Relaxed point defects in MgHgSi2P4 (I-4)

Each is one defect in a periodic cell, named by the atoms that it adds and removes. Nearby atoms may have rearranged, and its site needn't be the most stable one. Unless it was free, the lattice is the bulk crystal's, which may come from another functional.

One interstitial C atom (CHg6Mg6P24Si12, charge +2), loosely relaxed in r2SCAN:
49
Lattice="2.8372 -8.5116 -5.2141 2.8372 8.5116 -5.2141 8.5116 -2.8372 5.2141" pbc="T T T"
Mg 5.746 -0.014 -10.355
Hg 5.532 -2.811 -7.761
Si 8.447 -0.121 -7.835
Hg 5.671 2.814 -7.818
P 7.118 -4.419 -6.557
P 7.092 1.094 -6.518
P 4.172 4.439 -6.512
P 4.175 -1.169 -6.408
P 9.895 -1.2 -6.444
Si 5.692 -5.589 -5.228
Mg 8.424 -2.806 -5.156
Si 5.646 0.002 -5.17
Si 5.604 5.574 -5.197
Mg 2.79 -2.782 -5.095
Si 11.393 -0.099 -5.106
P 8.163 3.99 -4.259
C 6.493 4.282 -4.125
P 4.507 1.517 -3.968
P 4.474 -4.221 -3.899
P 10.143 -4.2 -3.931
P 12.524 -1.549 -3.856
P 10.208 1.37 -3.942
P 4.469 6.99 -3.9
P 6.769 -7.077 -3.849
P 6.771 -1.436 -3.84
Hg 8.791 -5.939 -2.802
Si 5.7 3.059 -2.815
Hg 2.807 0.125 -2.585
Hg 8.426 0.092 -2.625
Si 11.331 2.829 -2.603
Si 11.289 -2.859 -2.509
Si 5.484 -2.751 -2.541
P 7.015 1.827 -1.405
P 9.777 -1.702 -1.3
P 4.106 -1.605 -1.23
P 1.386 1.719 -1.228
P 9.998 3.997 -1.202
P 9.989 -7.375 -1.135
Mg 6.508 -6.373 -0.948
P 6.586 -3.848 -0.86
Mg 5.614 0.11 -0.104
Mg 11.234 -0.05 -0.028
Si 8.464 2.868 -0.025
Si 8.413 -2.796 0.114
P 9.612 -4.209 1.344
P 7.297 -1.244 1.293
P 9.636 1.436 1.268
Si 8.529 0.064 2.651
Hg 5.928 -2.649 2.889

One interstitial C atom (CHg6Mg6P24Si12, charge +4), loosely relaxed in r2SCAN:
49
Lattice="2.8372 -8.5116 -5.2141 2.8372 8.5116 -5.2141 8.5116 -2.8372 5.2141" pbc="T T T"
Hg 6.013 -2.642 -7.59
P 7.142 -4.579 -6.465
P 4.227 -1.245 -6.532
P 9.914 -1.088 -6.504
P 7.067 1.182 -6.52
P 4.178 4.514 -6.473
Si 5.666 -0.025 -5.271
Si 5.634 -5.643 -5.152
Mg 8.509 -2.777 -5.239
Si 11.355 0.021 -5.17
Mg 2.852 2.841 -5.192
Si 5.665 5.63 -5.227
Mg 2.881 -8.456 -5.126
Mg 2.824 -2.791 -5.14
P 6.805 4.11 -3.959
P 4.592 7.141 -3.974
P 4.478 -4.205 -3.908
P 10.15 -4.155 -3.936
P 6.814 -1.428 -3.936
P 12.539 -1.4 -3.923
P 4.411 1.304 -3.946
P 10.155 1.474 -3.928
P 6.825 -6.996 -3.846
Hg 8.643 -0.175 -2.795
Si 5.472 2.777 -2.742
Si 5.665 -8.448 -2.597
Hg 8.591 -5.654 -2.601
Hg 2.805 -5.624 -2.597
Si 5.703 -2.857 -2.611
Si 11.413 -2.828 -2.64
Hg 2.803 -0.106 -2.573
Hg 8.181 5.556 -2.435
P 10.03 4.197 -1.351
P 7.096 -4.019 -1.304
P 4.284 -1.735 -1.28
P 10.035 -1.682 -1.29
P 9.939 -7.287 -1.201
P 1.47 1.63 -1.232
P 7.347 1.555 -1.119
Mg 5.682 -5.701 -0.069
Si 8.564 -2.871 -0.113
Si 8.61 3.14 -0.031
Mg 5.373 -0.084 0.17
C 7.913 0.446 0.168
P 7.531 -1.112 1.059
P 9.253 1.217 1.05
P 9.63 -4.232 1.295
Si 8.498 -5.65 2.607
Si 8.524 -0.025 2.865

One interstitial C atom (CHg6Mg6P24Si12), loosely relaxed in r2SCAN:
49
Lattice="2.8372 -8.5116 -5.2141 2.8372 8.5116 -5.2141 8.5116 -2.8372 5.2141" pbc="T T T"
Hg 5.662 -2.768 -7.774
Si 8.419 0.043 -7.803
Hg 5.592 2.855 -7.793
P 7.052 -4.501 -6.499
P 4.184 -1.187 -6.464
P 9.866 -1.133 -6.496
P 7.034 1.181 -6.441
P 4.198 4.487 -6.393
Si 5.629 -5.652 -5.194
Mg 8.465 -2.851 -5.226
Mg 2.811 -2.845 -5.16
Si 5.601 -0.021 -5.168
Si 5.623 5.518 -4.939
P 10.174 -4.233 -3.983
P 12.591 -1.525 -3.974
P 6.789 -7.09 -3.902
P 4.465 -4.244 -3.872
P 6.773 -1.476 -3.902
P 4.379 1.341 -3.885
P 10.3 1.274 -3.862
P 4.444 7.153 -3.933
C 6.283 4.194 -3.807
P 8.008 4.145 -3.663
Hg 8.554 -5.684 -2.658
Si 5.537 2.887 -2.741
Si 11.365 -2.863 -2.638
Hg 8.414 0.005 -2.61
Si 11.34 2.794 -2.568
Si 5.645 -2.876 -2.521
Hg 2.861 -0.161 -2.438
P 9.759 4.006 -1.495
P 9.952 -1.689 -1.354
P 6.965 1.725 -1.389
P 9.982 -7.338 -1.298
P 7.119 -4.028 -1.279
P 1.4 1.678 -1.297
P 4.262 -1.82 -1.067
Mg 5.993 -5.978 -0.156
Mg 5.61 0.081 -0.071
Si 8.451 2.839 -0.08
Si 8.598 -8.566 -0.003
Si 8.578 -2.856 -0.023
Mg 11.285 -0.052 0.01
P 7.594 -1.129 1.037
P 9.728 1.523 1.242
P 9.661 -4.294 1.342
Hg 5.762 -2.105 2.298
Si 8.624 0.107 2.583
Mg 8.464 -2.915 5.049

One interstitial C atom (CHg6Mg6P24Si12, charge -2), loosely relaxed in r2SCAN:
49
Lattice="2.8372 -8.5116 -5.2141 2.8372 8.5116 -5.2141 8.5116 -2.8372 5.2141" pbc="T T T"
Hg 5.976 -2.696 -7.773
P 9.925 -1.093 -6.617
P 4.471 4.534 -6.637
P 7.153 -4.501 -6.45
P 4.211 -1.222 -6.543
P 7.1 1.19 -6.455
Mg 3.14 2.672 -5.588
Si 5.598 -5.597 -5.277
Mg 8.51 -2.706 -5.347
Si 5.645 -0.036 -5.227
Si 11.22 0.06 -5.199
Mg 8.405 2.898 -5.08
P 4.533 7.338 -4.064
P 4.459 -4.174 -3.973
P 4.478 1.39 -3.969
P 6.789 -6.971 -3.947
P 9.961 -4.127 -3.913
P 6.836 -1.456 -3.948
P 12.399 -1.434 -3.936
P 10.087 1.446 -3.834
P 6.805 4.368 -3.818
Hg 2.906 -5.798 -2.748
Si 5.595 2.871 -2.675
Si 5.68 -8.406 -2.63
Si 11.26 -2.864 -2.593
Si 5.634 -2.804 -2.6
Hg 2.701 0.085 -2.6
Hg 8.402 -5.593 -2.5
Hg 8.413 0.014 -2.486
Si 11.327 2.75 -2.476
Hg 8.862 5.339 -2.148
P 1.258 1.827 -1.376
P 4.25 -1.572 -1.323
P 6.908 1.688 -1.309
P 9.845 -7.277 -1.22
P 6.949 -3.964 -1.195
P 9.874 -1.698 -1.239
P 10.186 3.326 -0.585
Mg 11.228 -5.599 0.049
Si 2.861 -2.751 -0.001
Mg 5.594 0.037 0.047
Si 8.372 -2.764 0.083
Si 8.157 2.697 0.257
P 10.576 1.607 0.883
P 7.18 -1.398 1.345
C 8.872 1.457 1.344
P 9.508 -4.245 1.375
Si 8.34 0.181 2.47
Mg 8.297 -2.815 5.003

One interstitial C atom (CHg6Mg6P24Si12, charge -1, atomic moments summing to 0.5 μB), loosely relaxed in r2SCAN:
49
Lattice="2.8372 -8.5116 -5.2141 2.8372 8.5116 -5.2141 8.5116 -2.8372 5.2141" pbc="T T T"
Si 8.469 -0.037 -7.832
Hg 5.628 2.825 -7.774
Hg 5.561 -2.783 -7.725
P 7.05 -4.442 -6.457
P 9.904 -1.226 -6.529
P 7.082 1.126 -6.48
P 4.116 4.48 -6.538
P 4.153 -1.132 -6.411
Si 5.599 -5.65 -5.23
Si 11.367 -0.057 -5.225
Si 5.601 0.054 -5.151
Mg 8.429 -2.785 -5.149
Si 5.356 5.541 -5.015
P 7.78 4.438 -4.384
P 6.78 -7.131 -3.959
P 10.172 -4.198 -3.973
P 12.548 -1.489 -3.957
P 4.463 -4.245 -3.878
P 10.208 1.349 -3.944
P 4.425 1.464 -3.905
C 6.106 4.289 -3.895
P 4.332 7.174 -3.906
P 6.718 -1.422 -3.84
Hg 8.621 -5.814 -2.748
Si 5.56 3.002 -2.725
Si 11.339 -2.823 -2.601
Hg 8.419 0.049 -2.596
Si 5.696 -2.953 -2.508
Hg 3.249 -0.326 -2.202
P 7.32 -4.021 -1.419
P 1.45 1.699 -1.411
P 6.983 1.805 -1.386
P 9.972 -7.349 -1.252
P 9.949 -1.607 -1.318
P 9.997 3.999 -1.264
P 4.535 -2.337 -0.646
Mg 6.048 -5.912 -0.367
Mg 5.509 0.013 -0.232
Si 8.466 2.891 -0.064
Si 8.563 -2.797 -0.004
Mg 11.285 0.011 0.036
Mg 11.281 -5.634 0.11
P 7.377 -1.228 1.147
P 9.644 1.499 1.258
P 9.685 -4.171 1.389
Si 8.478 -5.656 2.541
Si 8.542 0.061 2.583
Hg 5.985 -2.67 2.711
Mg 8.552 -2.752 5.087

One interstitial C atom (CHg6Mg6P24Si12, charge +1, atomic moments summing to 0.5 μB), relaxed in r2SCAN:
49
Lattice="2.8372 -8.5116 -5.2141 2.8372 8.5116 -5.2141 8.5116 -2.8372 5.2141" pbc="T T T"
Hg 5.637 -2.765 -7.779
Si 8.401 0.027 -7.815
Hg 5.581 2.851 -7.843
P 7.038 -4.488 -6.492
P 4.185 -1.18 -6.452
P 7.021 1.192 -6.478
P 9.791 -1.127 -6.422
P 4.2 4.467 -6.403
Si 5.631 -5.676 -5.198
Mg 2.818 -2.854 -5.161
Mg 8.435 -2.886 -5.164
Si 5.616 -0.003 -5.18
Si 11.408 -0.046 -5.197
Si 5.663 5.495 -4.991
P 10.172 -4.246 -3.959
P 12.562 -1.535 -3.979
P 4.463 7.096 -3.952
P 6.79 -7.117 -3.906
P 4.48 -4.256 -3.887
P 6.768 -1.457 -3.905
P 10.265 1.305 -3.865
P 4.438 1.398 -3.889
C 6.384 4.213 -3.777
P 8.104 4.222 -3.675
Hg 8.553 -5.718 -2.667
Si 5.578 2.921 -2.678
Si 11.353 -2.864 -2.618
Hg 8.415 -0.004 -2.612
Si 11.351 2.794 -2.581
Si 5.649 -2.873 -2.547
Hg 2.882 -0.106 -2.469
P 9.699 3.965 -1.539
P 6.975 1.713 -1.366
P 9.965 -7.349 -1.285
P 7.141 -4.018 -1.324
P 9.949 -1.674 -1.339
P 1.388 1.654 -1.287
P 4.263 -1.82 -1.109
Mg 6.008 -5.963 -0.251
Mg 5.597 0.063 -0.095
Si 8.433 2.819 -0.05
Si 8.582 -2.872 -0.032
Mg 11.296 -0.054 0.02
P 7.561 -1.17 1.057
P 9.716 1.491 1.246
P 9.675 -4.286 1.342
Hg 5.751 -1.958 2.438
Si 8.608 0.088 2.603
Mg 8.443 -2.943 5.046

One interstitial C atom (CHg6Mg6P24Si12, charge +3, atomic moments summing to 0.5 μB), loosely relaxed in r2SCAN:
49
Lattice="2.8372 -8.5116 -5.2141 2.8372 8.5116 -5.2141 8.5116 -2.8372 5.2141" pbc="T T T"
Hg 5.636 2.881 -7.782
Hg 5.981 -2.668 -7.569
P 7.13 -4.581 -6.455
P 4.226 -1.212 -6.531
P 9.92 -1.084 -6.497
P 7.068 1.189 -6.477
P 4.18 4.511 -6.442
Si 5.608 -5.624 -5.158
Mg 2.829 -2.794 -5.172
Mg 8.511 -2.791 -5.247
Si 5.648 -0.012 -5.23
Mg 2.836 2.832 -5.168
Si 5.671 5.601 -5.169
Mg 2.904 -8.453 -5.148
P 10.168 -4.153 -3.953
P 4.458 -4.196 -3.892
P 6.808 -1.45 -3.946
P 12.556 -1.398 -3.942
P 4.439 1.351 -3.908
P 10.203 1.477 -3.949
P 6.811 4.089 -3.885
P 4.582 7.137 -3.945
P 6.785 -6.984 -3.842
Hg 8.658 -0.176 -2.86
Si 5.653 -8.441 -2.571
Hg 8.584 -5.64 -2.63
Si 5.698 -2.855 -2.588
Si 11.41 -2.81 -2.65
Hg 2.842 -0.109 -2.577
Si 5.601 2.669 -2.551
Hg 8.258 5.626 -2.502
P 10.043 4.2 -1.362
P 9.954 -7.285 -1.254
P 7.104 -4.023 -1.299
P 10.031 -1.672 -1.307
P 7.396 1.586 -1.265
P 1.461 1.65 -1.267
P 4.283 -1.743 -1.233
Si 8.575 -2.86 -0.107
Si 8.605 3.131 -0.062
Si 8.549 -8.473 0.018
Mg 5.689 -5.684 -0.029
Mg 5.357 -0.093 0.247
C 7.689 0.454 0.17
P 9.172 1.151 0.922
P 7.479 -1.161 1.048
P 9.659 -4.238 1.289
Si 8.524 -5.648 2.611
Si 8.523 -0.011 2.792
